Relaxed structures: Fm-3m PaN(111) on Pbcn W2C(101)

4 cells of PaN(111) on 1 of W2C(101), with [1-21] along [010]; the film is strained by +0.4% and +0.3% in the plane and −0.7% along its normal. The learned potential PET-MAD placed the film on the substrate, for up to three pairs of terminations. DFT then relaxed up to 6 Å on each side of the interface, with the rest of the substrate held and the rest of the film rigid, and the same atoms of each slab alone.

The interface (14 C, 20 N, 20 Pa and 28 W atoms), relaxed in r2SCAN+rVV10:
82
Lattice="6.063 0 0 0 7.0081 0 0 0 38.4" pbc="T T F"
C 2.153 1.504 6.506
W 3.8 2.775 6.654
W 0.66 2.984 6.734
C 0.709 5.002 6.728
W 0.856 6.998 7.165
W 3.634 0.186 7.281
W 2.312 4.924 8.151
W 5.313 4.869 8.291
C 3.771 3.426 8.546
C 5.327 6.933 8.526
W 2.248 1.967 8.826
W 5.353 2.012 8.78
W 0.76 6.766 10.02
W 3.778 6.793 9.981
C 2.295 5.332 10.247
C 0.743 1.848 10.311
W 0.746 3.945 10.536
W 3.785 3.887 10.584
W 2.287 1.732 11.723
W 5.318 1.69 11.771
C 3.766 0.271 12.03
C 5.329 3.775 12.03
W 2.287 5.818 12.336
W 5.318 5.861 12.289
W 0.744 3.596 13.505
W 3.766 3.639 13.455
C 2.293 2.187 13.821
C 0.745 5.697 13.764
W 3.78 0.724 14.085
W 0.75 0.781 14.053
W 5.324 5.529 15.232
W 2.3 5.593 15.217
C 5.326 0.591 15.536
C 3.771 4.08 15.474
W 5.35 2.681 15.79
W 2.311 2.601 15.915
W 3.748 0.449 16.922
W 0.758 0.478 16.974
W 0.751 4.539 17.326
C 2.27 6.026 17.304
C 0.714 2.482 17.412
W 3.832 4.625 17.451
Pa 5.269 1.737 19.386
Pa 2.277 3.111 19.492
Pa 2.233 6.638 19.644
Pa 5.314 5.208 19.758
N 3.298 1.521 21.008
N 0.234 3.244 20.995
N 0.195 6.987 21.03
N 3.196 4.927 21.085
Pa 1.219 1.544 22.417
Pa 4.245 3.284 22.437
Pa 1.193 5.029 22.43
Pa 4.243 6.81 22.426
N 5.265 1.531 23.833
N 2.225 3.306 23.839
N 2.213 6.784 23.85
N 5.232 5.046 23.862
Pa 3.224 1.54 25.267
Pa 0.193 3.292 25.267
Pa 3.224 5.044 25.267
Pa 0.193 6.796 25.267
N 1.205 1.54 26.682
N 4.237 3.292 26.682
N 1.205 5.044 26.682
N 4.237 6.796 26.682
Pa 5.253 1.535 28.124
Pa 2.222 3.287 28.124
Pa 5.253 5.039 28.124
Pa 2.222 6.791 28.124
N 3.23 1.538 29.448
N 0.199 3.29 29.448
N 3.23 5.042 29.448
N 0.199 6.794 29.448
Pa 1.213 1.53 31.091
Pa 4.244 3.282 31.091
Pa 1.213 5.034 31.091
Pa 4.244 6.786 31.091
N 5.253 1.533 31.955
N 2.222 3.285 31.955
N 5.253 5.037 31.955
N 2.222 6.789 31.955

The strained slab of Fm-3m PaN(111) alone (20 N and 20 Pa atoms), relaxed in r2SCAN+rVV10:
40
Lattice="6.063 0 0 0 7.0081 0 0 0 25.6" pbc="T T F"
Pa 5.283 1.548 6.624
Pa 2.252 3.3 6.624
Pa 5.283 5.052 6.624
Pa 2.252 6.804 6.624
N 3.263 1.548 7.968
N 0.232 3.3 7.968
N 3.264 5.051 7.968
N 0.232 6.804 7.968
Pa 1.235 1.548 9.407
Pa 4.266 3.3 9.407
Pa 1.235 5.052 9.407
Pa 4.266 6.804 9.407
N 5.275 1.548 10.821
N 2.243 3.299 10.821
N 5.275 5.051 10.821
N 2.243 6.803 10.822
Pa 3.248 1.548 12.244
Pa 0.217 3.3 12.244
Pa 3.248 5.052 12.244
Pa 0.217 6.804 12.244
N 1.229 1.548 13.658
N 4.261 3.3 13.658
N 1.229 5.052 13.658
N 4.261 6.804 13.658
Pa 5.277 1.543 15.1
Pa 2.246 3.295 15.1
Pa 5.277 5.047 15.1
Pa 2.246 6.799 15.1
N 3.254 1.546 16.424
N 0.222 3.298 16.424
N 3.254 5.05 16.424
N 0.222 6.802 16.424
Pa 1.237 1.538 18.067
Pa 4.268 3.29 18.067
Pa 1.237 5.042 18.067
Pa 4.268 6.794 18.067
N 5.277 1.541 18.931
N 2.245 3.293 18.931
N 5.277 5.045 18.931
N 2.245 6.797 18.931

The interface (14 C, 20 N, 20 Pa and 28 W atoms), relaxed in r2SCAN+rVV10:
82
Lattice="6.063 0 0 0 7.0081 0 0 0 40.32" pbc="T T F"
C 2.151 1.391 7.334
W 0.808 2.894 7.548
C 0.673 4.933 7.485
W 0.758 6.919 7.886
W 3.597 0.171 8.04
W 2.331 4.923 8.944
C 3.792 3.446 9.143
W 5.308 4.829 9.073
C 5.316 6.939 9.274
W 2.308 2.037 9.488
W 5.318 2.058 9.456
W 3.797 6.783 10.704
W 0.769 6.781 10.752
C 0.747 1.851 10.983
C 2.289 5.332 10.993
W 0.733 3.931 11.257
W 3.775 3.883 11.323
W 2.287 1.732 12.442
W 5.318 1.69 12.489
C 3.766 0.271 12.749
C 5.329 3.775 12.749
W 5.318 5.861 13.008
W 2.287 5.818 13.055
W 0.741 3.604 14.215
W 3.799 3.619 14.184
C 2.299 2.161 14.459
C 0.748 5.689 14.5
W 3.783 0.697 14.831
W 0.741 0.767 14.787
W 5.344 5.495 15.977
W 2.284 5.597 15.984
C 3.762 4.115 16.23
C 5.323 0.582 16.279
W 2.168 2.727 16.456
W 5.286 2.684 16.592
W 0.774 0.412 17.703
W 3.859 0.34 17.759
C 0.725 2.462 18.117
W 0.766 4.533 18.215
C 2.278 5.989 18.156
W 3.826 4.582 18.277
W 2.698 2.283 18.95
Pa 5.588 2.105 20.304
Pa 2.469 0.007 20.606
Pa 5.385 5.619 20.626
Pa 2.433 3.81 20.991
N 4.435 0.369 22.056
N 4.568 3.711 22.081
N 1.338 1.929 22.173
N 1.279 5.565 22.163
Pa 0.366 0.282 23.493
Pa 3.428 2.005 23.5
Pa 0.377 3.76 23.526
Pa 3.43 5.523 23.556
N 2.395 0.266 24.923
N 5.438 2.024 24.932
N 5.451 5.519 24.939
N 2.413 3.772 24.962
Pa 4.431 0.268 26.363
Pa 1.4 2.02 26.363
Pa 4.431 3.772 26.363
Pa 1.4 5.524 26.363
N 0.387 0.268 27.777
N 3.419 2.02 27.777
N 0.387 3.772 27.777
N 3.419 5.524 27.777
Pa 2.402 0.263 29.219
Pa 5.434 2.015 29.219
Pa 2.402 3.767 29.219
Pa 5.434 5.519 29.219
N 4.426 0.266 30.543
N 1.394 2.018 30.543
N 4.426 3.77 30.543
N 1.394 5.522 30.543
Pa 0.38 0.258 32.186
Pa 3.411 2.01 32.186
Pa 0.38 3.762 32.186
Pa 3.411 5.514 32.186
N 2.402 0.261 33.05
N 5.434 2.013 33.05
N 2.402 3.765 33.05
N 5.434 5.517 33.05

The interface (14 C, 20 N, 20 Pa and 28 W atoms), relaxed in r2SCAN+rVV10:
82
Lattice="6.063 0 0 0 7.0081 0 0 0 40.32" pbc="T T F"
W 2.565 5.11 7.239
C 2.232 1.536 8.031
W 3.74 2.931 8.043
W 0.682 2.938 8.142
C 0.724 5.04 8.076
W 0.874 0.052 8.637
W 3.622 0.082 8.621
W 2.29 4.843 9.73
W 5.388 4.824 9.666
C 5.292 6.902 9.941
C 3.818 3.395 10.009
W 5.374 1.988 10.221
W 2.283 1.952 10.311
W 3.779 6.801 11.424
W 0.74 6.759 11.458
C 0.743 1.841 11.759
C 2.298 5.354 11.775
W 0.746 3.939 12.005
W 3.793 3.882 12.049
W 2.287 1.732 13.187
W 5.318 1.69 13.234
C 3.766 0.271 13.493
C 5.329 3.775 13.493
W 2.271 5.821 13.803
W 5.315 5.856 13.777
W 3.751 3.64 14.936
W 0.709 3.6 14.996
C 2.275 2.189 15.266
C 0.742 5.683 15.273
W 3.791 0.736 15.531
W 0.745 0.779 15.518
W 5.289 5.486 16.729
W 2.363 5.568 16.707
C 5.296 0.571 16.992
C 3.764 4.077 17.045
W 2.332 2.592 17.343
W 5.284 2.678 17.267
W 3.669 0.453 18.329
W 0.706 0.448 18.418
W 0.82 4.557 18.661
C 0.667 2.489 18.827
C 2.379 5.938 18.802
Pa 5.049 5.197 20.73
Pa 5.226 1.607 20.778
Pa 2.169 3.096 20.814
Pa 2.132 6.673 21.008
N 0.146 3.334 22.2
N 3.213 1.518 22.303
N 3.158 4.89 22.286
N 0.052 6.744 22.272
Pa 1.123 1.494 23.69
Pa 4.185 3.252 23.675
Pa 1.117 4.978 23.683
Pa 4.156 6.753 23.696
N 5.168 1.484 25.095
N 2.157 3.24 25.089
N 5.168 5.005 25.103
N 2.123 6.752 25.11
Pa 3.145 1.492 26.523
Pa 0.114 3.244 26.523
Pa 3.145 4.996 26.523
Pa 0.114 6.748 26.523
N 1.126 1.492 27.937
N 4.158 3.244 27.937
N 1.126 4.996 27.937
N 4.158 6.748 27.937
Pa 5.175 1.488 29.379
Pa 2.143 3.24 29.379
Pa 5.175 4.992 29.379
Pa 2.143 6.744 29.379
N 3.151 1.491 30.702
N 0.12 3.243 30.702
N 3.151 4.995 30.702
N 0.12 6.747 30.702
Pa 1.134 1.483 32.346
Pa 4.166 3.235 32.346
Pa 1.134 4.987 32.346
Pa 4.166 6.739 32.346
N 5.174 1.486 33.21
N 2.143 3.237 33.21
N 5.174 4.989 33.21
N 2.143 6.742 33.21
